Relaxed crystal structures

ZnBeS2 (Pmc21), relaxed in r2SCAN:
{"group": "Pmc2_1", "cell": {"a": 3.6, "b": 6.298, "c": 5.957}, "sites": [["Zn", "2a", 0, 0.3286, 0], ["Be", "2b", 0.5, 0.84, -0.0034], ["S", "2a", 0, 0.3168, 0.3899], ["S", "2b", 0.5, 0.8544, 0.353]]}

ZnBeS2 (Pmn21), relaxed in r2SCAN:
{"group": "Pmn2_1", "cell": {"a": 3.614, "b": 7.277, "c": 5.125}, "sites": [["Zn", "2a", 0, 0.1369, 0], ["Be", "2a", 0, 0.6152, 0.0032], ["S", "2a", 0, 0.859, 0.2215], ["S", "2a", 0, 0.393, 0.2714]]}

ZnBeS2 (Pmn21), relaxed in r2SCAN:
{"group": "Pmn2_1", "cell": {"a": 3.607, "b": 6.324, "c": 5.929}, "sites": [["Zn", "2a", 0, 0.0927, 0], ["Be", "2a", 0, 0.4215, 0.4971], ["S", "2a", 0, 0.1067, 0.3883], ["S", "2a", 0, 0.4365, 0.8608]]}

Zn2BeS3 (Cmc21), relaxed in r2SCAN:
{"group": "Cmc2_1", "cell": {"a": 3.672, "b": 19.301, "c": 6.031}, "sites": [["Zn", "4a", 0, 0.118, 0], ["Zn", "4a", 0, 0.4407, 0.0046], ["Be", "4a", 0, 0.2242, 0.4936], ["S", "4a", 0, 0.1211, 0.3848], ["S", "4a", 0, 0.445, 0.3856], ["S", "4a", 0, 0.2302, 0.8567]]}

ZnBeS2 (Cm), relaxed in r2SCAN:
{"group": "Cm", "cell": {"a": 11.983, "b": 3.611, "c": 6.317, "beta": 99.55}, "sites": [["S", "2a", 0, 0, 0], ["S", "2a", 0.2326, 0, 0.7423], ["S", "2a", 0.4756, 0, 0.4509], ["S", "2a", 0.7433, 0, 0.2063], ["Zn", "2a", 0.4283, 0, 0.7927], ["Zn", "2a", 0.6718, 0, 0.5272], ["Be", "2a", 0.1791, 0, 0.042], ["Be", "2a", 0.923, 0, 0.2789]]}

ZnBeS2 (Cm), relaxed in r2SCAN:
{"group": "Cm", "cell": {"a": 23.759, "b": 3.61, "c": 6.316, "beta": 94.8}, "sites": [["Zn", "2a", 0, 0, 0], ["Zn", "2a", 0.6266, 0, 0.2252], ["Zn", "2a", 0.7464, 0, 0.9161], ["Zn", "2a", 0.3734, 0, 0.141], ["Be", "2a", 0.4978, 0, 0.5109], ["Be", "2a", 0.1216, 0, 0.7073], ["Be", "2a", 0.2508, 0, 0.432], ["Be", "2a", 0.8736, 0, 0.6306], ["S", "2a", 0.0974, 0, 0.0182], ["S", "2a", 0.5885, 0, 0.5539], ["S", "2a", 0.7247, 0, 0.268], ["S", "2a", 0.211, 0, 0.7197], ["S", "2a", 0.844, 0, 0.9346], ["S", "2a", 0.3407, 0, 0.4771], ["S", "2a", 0.4707, 0, 0.187], ["S", "2a", 0.9645, 0, 0.645]]}
